Relaxed surfaces of CuLaO2 (R-3m)

Miller indices refer to the conventional cell with roughly a = 3.8 Å, c = 17.1 Å. A slab's termination, or an adsorbate's site, needn't be the most stable one. Unless it was free, the lattice is the bulk crystal's, which may come from another functional.

A (0 1 -1 11) slab (16 Cu, 16 La and 32 O atoms), relaxed in r2SCAN with the first 24 atoms held:
64
Lattice="7.7049 0 0 1.9262 13.4665 0 0 0 26.7985" pbc="T T F"
La 1.926 9.248 11.543
La 5.779 9.248 11.543
O 3.852 10.685 12.004
O 7.705 10.685 12.004
Cu 3.852 1 12.24
Cu 7.705 1 12.24
O 1.926 4.781 12.476
O 5.779 4.781 12.476
La 3.852 6.217 12.937
La 7.705 6.217 12.937
O 1.926 7.654 13.399
O 5.779 7.654 13.399
Cu 3.852 11.435 13.635
Cu 7.705 11.435 13.635
O 3.852 1.75 13.87
O 7.705 1.75 13.87
La 1.926 3.187 14.332
La 5.779 3.187 14.332
O 3.852 4.623 14.794
O 7.705 4.623 14.794
Cu 1.926 8.405 15.03
Cu 5.779 8.405 15.03
O 3.852 12.186 15.265
O 7.705 12.186 15.265
O 7.474 8.357 7.651
O 1.861 0.421 8.391
O 5.725 0.414 8.425
Cu 6.247 9.487 8.425
Cu 8.693 9.54 8.427
La 3.788 1.755 8.854
La 7.648 1.766 8.859
O 5.711 3.115 9.337
Cu 7.467 7.633 9.335
O 1.87 3.092 9.357
Cu 4.951 7.518 9.475
O 1.88 10.666 9.538
O 5.641 10.754 9.569
La 3.777 12.222 9.917
La 7.642 12.278 10.003
O 3.786 0.173 10.644
O 7.653 0.172 10.646
Cu 1.898 3.91 10.905
Cu 5.736 3.951 10.878
O 3.89 7.72 11.003
O 7.726 7.676 11.134
La 3.881 0.133 15.765
La 7.676 0.188 15.842
O 1.91 1.659 16.336
O 5.787 1.67 16.343
Cu 7.723 5.206 16.458
Cu 3.841 5.136 16.569
O 2.014 9.028 16.723
O 5.687 9.029 16.722
La 3.849 10.746 16.983
La 7.703 10.641 17.204
Cu 2.641 3.038 17.285
Cu 4.991 3.032 17.274
O 1.928 11.937 17.468
O 5.774 11.929 17.453
O 3.851 6.246 18.021
O 7.719 5.952 18.073
La 5.949 7.354 18.231
La 1.764 7.368 18.253
O 7.7 8.701 18.842

A (01-15) slab (14 Cu, 14 La and 28 O atoms), relaxed in r2SCAN:
56
Lattice="3.8525 0 0 0 15.826 0 0 0 32.256" pbc="T T F"
O 1.926 12.423 8.995
Cu 0 14.836 9.015
La 1.926 2.509 9.067
O 0 3.796 9.14
O 1.926 9.507 9.146
O 0 0.858 9.152
La 0 10.854 9.199
Cu 1.926 13.725 10.174
Cu 0 5.22 10.255
La 1.926 8.256 11.12
O 1.926 1.987 11.316
O 0 6.706 11.293
O 0 9.796 11.33
La 0 0.531 11.637
O 1.926 14.853 11.596
Cu 1.926 3.316 12.533
Cu 0 11.05 12.61
O 1.926 7.57 13.543
La 0 6.069 13.677
O 1.926 4.55 13.819
O 0 12.366 13.837
La 1.926 13.862 13.811
O 0 15.361 13.828
Cu 1.926 8.825 14.833
Cu 0 0.84 15.057
O 0 5.168 16
La 1.926 3.664 16.128
O 1.926 10.066 16.147
La 0 11.577 16.128
O 1.926 13.088 16.109
O 0 2.159 16.256
Cu 0 6.488 17.199
Cu 1.926 14.329 17.423
O 1.926 2.778 18.437
O 0 7.792 18.428
La 1.926 9.292 18.445
O 0 10.787 18.419
La 0 1.258 18.579
O 1.926 15.584 18.713
Cu 0 12.103 19.646
Cu 1.926 4.012 19.723
La 0 6.797 20.619
O 1.926 8.301 20.66
O 1.926 5.341 20.94
O 0 13.358 20.926
O 0 0.622 20.963
La 1.926 14.898 21.136
Cu 0 2.108 22.001
Cu 1.926 9.428 22.082
O 0 3.531 23.116
O 0 6.47 23.104
La 0 12.3 23.057
O 1.926 13.647 23.11
La 1.926 4.819 23.189
Cu 0 8.317 23.241
O 1.926 10.731 23.261

A (01-18) slab (7 Cu, 7 La and 14 O atoms), relaxed in r2SCAN:
28
Lattice="3.8525 0 0 0 10.5286 0 0 0 26.8791" pbc="T T F"
O 0 1.084 7.988
La 1.926 2.407 8.357
O 0 3.947 8.539
Cu 1.926 6.529 9
O 1.926 8.321 9.484
La 0 9.937 9.591
Cu 0 5.105 9.867
O 1.926 0.854 10.18
O 0 5.95 11.474
Cu 1.926 1.906 11.645
La 1.926 7.464 11.837
O 0 8.928 11.865
O 1.926 3.026 13.061
La 0 4.516 13.44
Cu 0 9.78 13.44
O 1.926 6.006 13.818
O 0 0.104 15.014
La 1.926 1.568 15.042
Cu 1.926 7.126 15.234
O 0 3.081 15.405
O 1.926 8.178 16.699
Cu 0 3.927 17.012
La 0 9.623 17.288
O 1.926 0.71 17.395
Cu 1.926 2.503 17.879
O 0 5.084 18.34
La 1.926 6.625 18.522
O 0 7.948 18.891

A (0 1 -1 11) slab (16 Cu, 16 La and 32 O atoms), relaxed in r2SCAN with the first 22 atoms held:
64
Lattice="7.7049 0 0 1.9262 13.4665 0 0 0 26.7985" pbc="T T F"
O 1.926 6.468 11.543
O 5.779 6.468 11.543
La 3.852 7.905 12.004
La 7.705 7.905 12.004
O 1.926 9.342 12.466
O 5.779 9.342 12.466
Cu 3.852 13.123 12.702
Cu 7.705 13.123 12.702
O 3.852 3.437 12.937
O 7.705 3.437 12.937
La 1.926 4.874 13.399
La 5.779 4.874 13.399
O 3.852 6.311 13.861
O 7.705 6.311 13.861
Cu 1.926 10.092 14.097
Cu 5.779 10.092 14.097
O 1.926 0.406 14.332
O 5.779 0.406 14.332
La 3.852 1.843 14.794
La 7.705 1.843 14.794
O 1.926 3.28 15.256
O 5.779 3.28 15.256
La 7.432 4.375 8.126
O 0.973 6.291 8.165
O 5.529 5.193 8.252
Cu 8.07 7.921 8.868
O 5.758 12.624 8.921
O 1.91 12.726 9.013
Cu 3.798 7.691 9.052
O 7.644 2.408 9.439
La 1.965 0.461 9.471
La 5.703 0.463 9.472
O 3.828 1.849 9.748
Cu 1.828 6.261 9.767
Cu 5.431 5.955 9.853
O 3.831 9.312 9.936
O 7.697 9.365 9.928
La 5.772 10.822 10.394
La 1.913 10.886 10.437
O 3.867 12.236 11.126
O 7.667 12.237 11.127
Cu 7.675 2.902 11.191
Cu 3.846 2.66 11.323
Cu 3.859 7.087 15.475
Cu 7.734 6.846 15.607
O 1.964 10.978 15.671
O 5.764 10.978 15.672
La 7.718 12.329 16.362
La 3.859 12.392 16.405
O 3.874 0.436 16.863
O 7.713 0.383 16.871
Cu 2.274 3.793 16.946
Cu 5.877 3.487 17.031
O 3.877 7.899 17.05
La 2.002 9.285 17.326
La 5.739 9.287 17.328
O 7.766 7.34 17.359
Cu 3.907 2.057 17.747
O 7.721 10.489 17.785
Cu 7.34 1.827 17.931
O 3.873 10.59 17.878
O 2.176 4.555 18.546
O 6.732 3.457 18.634
La 7.978 5.373 18.673
